Relaxed crystal structures

TiGaSi (Cmcm), relaxed in r2SCAN:
{"group": "Cmcm", "cell": {"a": 3.642, "b": 13.623, "c": 3.618}, "sites": [["Ti", "4c", 0, 0.0919, 0.25], ["Ga", "4c", 0, 0.7529, 0.25], ["Si", "4c", 0, 0.4386, 0.25]]}

Ti2Ge (P-62m), relaxed in r2SCAN:
{"group": "P-62m", "cell": {"a": 6.928, "c": 3.519}, "sites": [["Ti", "3f", 0.4028, 0, 0], ["Ti", "3g", 0.7411, 0, 0.5], ["Ge", "1a", 0, 0, 0], ["Ge", "2d", "1/3", "2/3", 0.5]]}

Ti2Ge (P63/mmc), relaxed in r2SCAN:
{"group": "P6_3/mmc", "cell": {"a": 4.499, "c": 5.354}, "sites": [["Ti", "2a", 0, 0, 0], ["Ti", "2d", "1/3", "2/3", 0.75], ["Ge", "2c", "1/3", "2/3", 0.25]]}

Ti3GeC2 (P63/mmc), relaxed in r2SCAN:
{"group": "P6_3/mmc", "cell": {"a": 3.09, "c": 17.8}, "sites": [["Ti", "2a", 0, 0, 0], ["Ti", "4f", "1/3", "2/3", 0.1329], ["Ge", "2b", 0, 0, 0.25], ["C", "4f", "1/3", "2/3", 0.572]]}

Ti3AlB4 (Pmmm), relaxed in r2SCAN:
{"group": "Pmmm", "cell": {"a": 3.03, "b": 3.289, "c": 8.227}, "sites": [["Ti", "1a", 0, 0, 0], ["Ti", "2s", 0.5, 0, 0.3046], ["Al", "1g", 0, 0.5, 0.5], ["B", "2r", 0, 0.5, 0.2152], ["B", "2t", 0.5, 0.5, 0.1079]]}
